Relaxed structures: Fm-3m AgBr(110) on Ia-3d Y3Al5O12(110)

4 cells of AgBr(110) on 1 of Y3Al5O12(110), with [1-11] along [1-1-1]; the film is strained by +4.4% and +4.4% in the plane and −5.7% along its normal. The learned potential PET-MAD placed the film on the substrate, for up to three pairs of terminations. DFT then relaxed up to 6 Å on each side of the interface, with the rest of the substrate held and the rest of the film rigid, and the same atoms of each slab alone.

The interface (44 Ag, 50 Al, 44 Br, 120 O and 30 Y atoms), relaxed in r2SCAN+rVV10:
288
Lattice="10.3752 0 0 -3.4584 9.7819 0 0 0 56" pbc="T T F"
O 2.892 2.296 6.995
O 6.026 1.923 7.093
Y 6.268 4.743 7.348
O -0.396 4.885 7.704
Al 4.393 2.214 7.761
O 2.365 5.058 7.772
Y 1.126 3.179 7.863
O 9.148 1.067 7.99
Al 7.525 1.707 8.083
O 2.607 8.514 8.102
Y 0.945 6.583 8.188
O 4.731 6.338 8.331
O 7.456 6.003 8.441
Al 4.174 7.964 8.396
O 7.617 3.453 8.532
O 4.798 3.785 8.523
O 1.243 1.221 9.076
Al -1.569 4.86 9.126
O 0.262 8.615 9.066
Al 3.474 4.933 9.202
Al 10.16 0.236 9.281
Al 1.756 9.605 9.321
O 6.725 1.007 9.543
O 5.304 8.722 9.452
O 4.188 1.4 9.55
O 2.338 3.563 9.888
O -0.522 6.25 9.951
Al 2.487 1.818 10.112
O -0.543 3.616 10.08
O 2.372 6.262 10.057
O -2.572 8.49 10.144
Y 6.206 6.728 10.187
Al -0.863 7.964 10.217
Y 6.189 3.144 10.347
O 4.669 4.9 10.761
O 7.504 4.935 10.789
O 9.819 0.797 10.996
O 2.14 9.021 11.011
Y 0.882 4.869 11.298
Y 7.756 0.021 11.43
Al 9.49 2.49 11.356
Al 2.604 7.348 11.405
O 2.281 1.379 11.839
O 7.802 2.295 11.827
O 4.287 7.559 11.81
O -0.493 8.421 11.93
Y 4.281 0.581 12.438
O 5.27 2.787 12.407
Al 4.314 4.298 12.375
Al 7.79 5.514 12.411
O 6.797 6.979 12.437
Y -2.606 9.163 12.36
O 0.138 3.12 12.636
O 1.591 6.662 12.636
O 2.621 3.998 12.779
O -0.892 5.784 12.779
O 6.45 0.593 13.3
O 5.654 9.189 13.3
Al 1.729 2.446 13.468
Al 6.917 2.446 13.468
Al 0 7.336 13.468
Al 5.188 7.336 13.468
O 7.383 4.298 13.636
O 4.721 5.483 13.636
O 0.837 0.893 14.157
O 0.892 8.889 14.157
O 3.321 1.771 14.3
O -1.592 8.011 14.3
Al 9.511 0.611 14.527
O 8.508 2.062 14.468
Y -0.865 4.28 14.527
Y 2.594 5.502 14.527
O 3.596 7.72 14.468
Al 2.594 9.171 14.527
O 1.263 3.517 14.989
O 0.467 6.264 14.989
O 6.025 2.625 15.157
O 6.08 7.157 15.157
Y 2.594 0 15.586
Al 4.323 2.446 15.586
Y 6.052 4.891 15.586
Al -2.594 7.336 15.586
O 3.925 4.11 16.015
O 8.18 5.672 16.015
O 9.209 0.083 16.183
O 2.895 9.699 16.183
Y 7.781 1.834 16.645
Al 0.865 3.057 16.645
Al 0.865 6.725 16.645
Y 4.323 7.948 16.645
O -0.837 3.518 16.704
O 2.567 6.264 16.704
O 4.021 1.276 16.872
O -2.292 8.506 16.872
O 1.166 1.358 17.015
O 0.563 8.424 17.015
O 7.054 3.833 17.536
O 5.05 5.949 17.536
Al 0 0 17.704
Al 5.188 0 17.704
Al -1.729 4.891 17.704
Al 3.458 4.891 17.704
O 1.867 3.833 17.872
O -0.138 5.949 17.872
O 6.354 1.358 18.392
O 5.751 8.424 18.392
O 9.209 1.276 18.536
O 2.895 8.506 18.536
O 4.35 3.518 18.703
O 7.754 6.264 18.703
Y 2.594 1.834 18.763
Al 6.052 3.057 18.763
Al 6.052 6.725 18.763
Y -0.865 7.948 18.763
O 4.021 0.083 19.224
O -2.292 9.699 19.224
O -1.263 4.11 19.392
O 2.992 5.672 19.392
Y 7.781 0 19.822
Al -0.865 2.446 19.822
Y 0.865 4.891 19.822
Al 2.594 7.336 19.822
O 0.837 2.625 20.251
O 0.892 7.157 20.251
O 6.45 3.517 20.419
O 5.654 6.264 20.419
Al 4.323 0.611 20.88
O 3.321 2.062 20.939
Y 4.323 4.28 20.88
Y 7.781 5.502 20.88
O -1.592 7.72 20.939
Al -2.594 9.171 20.88
O 8.508 1.771 21.108
O 3.596 8.011 21.108
O 6.025 0.893 21.25
O 6.08 8.889 21.25
O 2.196 4.298 21.771
O -0.467 5.483 21.771
Al 1.729 2.446 21.939
Al 6.917 2.446 21.939
Al 0 7.336 21.939
Al 5.188 7.336 21.939
O 1.263 0.593 22.107
O 0.467 9.189 22.107
O 7.821 3.997 22.626
O 4.291 5.791 22.612
O 5.316 3.135 22.737
O 6.782 6.676 22.751
Y 9.513 0.625 23.01
O 0.135 2.812 22.966
Al -0.846 4.281 23.018
Al 2.588 5.508 22.996
O 1.604 6.973 22.977
Y 2.606 9.14 22.976
O 7.381 1.356 23.448
O 4.724 8.411 23.492
O 2.601 2.257 23.629
O -0.9 7.551 23.614
Y 2.575 0.007 23.982
Al 4.294 2.502 24.02
Y 6.061 4.887 24.044
Al -2.59 7.342 24.03
O 4.699 0.816 24.379
O 2.321 4.931 24.625
O -2.954 8.99 24.579
O -0.54 4.825 24.663
Al 7.775 1.821 25.097
O 9.467 1.318 25.201
Y 0.89 3.096 25.216
Al 4.328 7.932 25.156
O 2.629 8.478 25.237
O 4.667 3.616 25.318
O 7.495 6.176 25.308
Y 0.988 6.667 25.269
O 7.442 3.493 25.441
O 4.698 6.247 25.446
Al 5.124 0.146 25.98
O 0.171 8.794 26.071
O 1.615 1.018 26.164
Al 3.469 4.912 26.224
Al 8.652 4.872 26.187
Al 0.003 0.037 26.277
O 6.773 0.976 26.309
O 5.311 8.68 26.438
O 2.453 3.454 26.799
O -0.686 6.345 26.815
O -0.581 3.589 26.918
O 2.345 6.188 26.925
Al -1.068 7.984 26.952
O 4.43 1.318 27.188
Al 2.782 1.826 27.219
Y 6.188 6.523 27.193
Y 6.015 3.16 27.26
O -2.64 8.454 27.361
O 7.445 4.872 27.591
O 4.695 4.865 27.669
O 9.765 0.923 27.914
Y 7.766 0.013 28.061
Al 9.232 2.597 28.188
Ag 0.972 5.268 28.314
O 7.579 2.138 28.634
Ag 3.47 5.243 29.425
Ag -2.703 9.419 29.598
Br 2.358 1.826 29.655
Br 2.071 9.039 29.72
Br 5.538 7.555 29.819
Br -0.68 4.177 30.027
Ag 7.197 1.97 30.891
Br 5.525 3.859 31.324
Ag 4.417 1.074 31.422
Ag 7.557 5.704 31.476
Br -1.27 7.923 31.504
Br 2.256 5.577 31.745
Br 9.323 0.764 31.787
Ag 3.733 7.93 31.858
Ag 0.691 3.092 32.078
Br 2.545 1.858 33.488
Ag 0.523 6.967 33.471
Ag -2.783 9.187 33.528
Ag 4.061 4.485 33.649
Br 5.762 6.933 33.633
Br 2.307 9.481 33.577
Ag 7.529 2.049 33.681
Br -1.212 4.455 33.672
Ag 4.074 0.8 35.519
Br 9.261 0.8 35.519
Ag 0.615 3.245 35.519
Br 5.803 3.245 35.519
Br 2.344 5.691 35.519
Ag 7.532 5.691 35.519
Br -1.114 8.136 35.519
Ag 4.074 8.136 35.519
Br 2.344 2.023 37.433
Ag 7.532 2.023 37.433
Br -1.114 4.468 37.433
Ag 4.074 4.468 37.433
Ag 0.615 6.914 37.433
Br 5.803 6.914 37.433
Ag -2.843 9.359 37.433
Br 2.344 9.359 37.433
Ag 4.074 0.8 39.346
Br 9.261 0.8 39.346
Ag 0.615 3.245 39.346
Br 5.803 3.245 39.346
Br 2.344 5.691 39.346
Ag 7.532 5.691 39.346
Br -1.114 8.136 39.346
Ag 4.074 8.136 39.346
Br 2.344 2.023 41.26
Ag 7.532 2.023 41.26
Br -1.114 4.468 41.26
Ag 4.074 4.468 41.26
Ag 0.615 6.914 41.26
Br 5.803 6.914 41.26
Ag -2.843 9.359 41.26
Br 2.344 9.359 41.26
Ag 4.074 0.8 43.174
Br 9.261 0.8 43.174
Ag 0.615 3.245 43.174
Br 5.803 3.245 43.174
Br 2.344 5.691 43.174
Ag 7.532 5.691 43.174
Br -1.114 8.136 43.174
Ag 4.074 8.136 43.174
Ag 7.531 2.02 45.033
Ag 4.072 4.465 45.033
Ag 0.614 6.91 45.033
Ag -2.845 9.356 45.033
Br 2.346 2.027 45.12
Br -1.113 4.472 45.12
Br 5.804 6.918 45.12
Br 2.346 9.363 45.12
Br 9.268 0.812 46.967
Br 5.809 3.258 46.967
Br 2.351 5.703 46.967
Br -1.107 8.149 46.967
Ag 4.087 0.814 47.213
Ag 0.628 3.26 47.213
Ag 7.545 5.705 47.213
Ag 4.087 8.151 47.213
Ag 7.531 2.022 48.621
Ag 4.073 4.467 48.621
Ag 0.614 6.913 48.621
Ag -2.844 9.358 48.621
Br 2.344 2.021 49.002
Br -1.114 4.467 49.002
Br 5.803 6.912 49.002
Br 2.344 9.358 49.002

The strained slab of Fm-3m AgBr(110) alone (44 Ag and 44 Br atoms), relaxed in r2SCAN+rVV10:
88
Lattice="10.3752 0 0 -3.4584 9.7819 0 0 0 33.6" pbc="T T F"
Br -1.277 4.255 6.931
Br 5.172 6.905 6.981
Br 5.896 0.253 7.132
Br 2.377 2.605 7.29
Ag 7.532 2.223 7.518
Ag 3.955 4.63 7.633
Ag 6.953 5.272 8.089
Ag 3.94 0.995 8.905
Ag 3.547 8.39 8.939
Ag -0.65 5.812 9.031
Ag 6.493 8.043 9.039
Br -1.165 8.423 9.158
Br 9.289 0.918 9.346
Ag 0.655 3.183 9.274
Br 2.173 5.976 9.413
Br 5.721 3.342 9.546
Ag 7.53 2.014 11.303
Br 2.435 2.055 11.268
Br -1.101 4.368 11.296
Ag 3.993 4.598 11.279
Ag -2.739 9.539 11.34
Br 2.39 9.451 11.264
Br 5.796 6.887 11.361
Ag 0.646 7.163 11.369
Ag 4.098 0.817 13.226
Br 9.286 0.817 13.226
Ag 0.64 3.262 13.226
Br 5.827 3.262 13.226
Br 2.369 5.708 13.226
Ag 7.556 5.708 13.226
Br -1.089 8.153 13.226
Ag 4.098 8.153 13.226
Br 2.369 2.039 15.14
Ag 7.556 2.039 15.14
Br -1.089 4.485 15.14
Ag 4.098 4.485 15.14
Ag 0.64 6.93 15.14
Br 5.827 6.93 15.14
Ag -2.819 9.376 15.14
Br 2.369 9.376 15.14
Ag 4.098 0.817 17.053
Br 9.286 0.817 17.053
Ag 0.64 3.262 17.053
Br 5.827 3.262 17.053
Br 2.369 5.708 17.053
Ag 7.556 5.708 17.053
Br -1.089 8.153 17.053
Ag 4.098 8.153 17.053
Br 2.369 2.039 18.967
Ag 7.556 2.039 18.967
Br -1.089 4.485 18.967
Ag 4.098 4.485 18.967
Ag 0.64 6.93 18.967
Br 5.827 6.93 18.967
Ag -2.819 9.376 18.967
Br 2.369 9.376 18.967
Ag 4.098 0.817 20.881
Br 9.286 0.817 20.881
Ag 0.64 3.262 20.881
Br 5.827 3.262 20.881
Br 2.369 5.708 20.881
Ag 7.556 5.708 20.881
Br -1.089 8.153 20.881
Ag 4.098 8.153 20.881
Ag 7.555 2.036 22.74
Ag 4.097 4.482 22.74
Ag 0.638 6.927 22.74
Ag -2.82 9.373 22.74
Br 2.37 2.043 22.827
Br -1.088 4.489 22.827
Br 5.829 6.935 22.827
Br 2.37 9.38 22.827
Br 9.292 0.829 24.674
Br 5.834 3.274 24.674
Br 2.376 5.72 24.674
Br -1.083 8.165 24.674
Ag 4.111 0.831 24.92
Ag 0.653 3.277 24.92
Ag 7.57 5.722 24.92
Ag 4.111 8.168 24.92
Ag 7.556 2.039 26.328
Ag 4.097 4.484 26.328
Ag 0.639 6.93 26.328
Ag -2.82 9.375 26.328
Br 2.369 2.038 26.709
Br -1.089 4.484 26.709
Br 5.827 6.929 26.709
Br 2.369 9.374 26.709
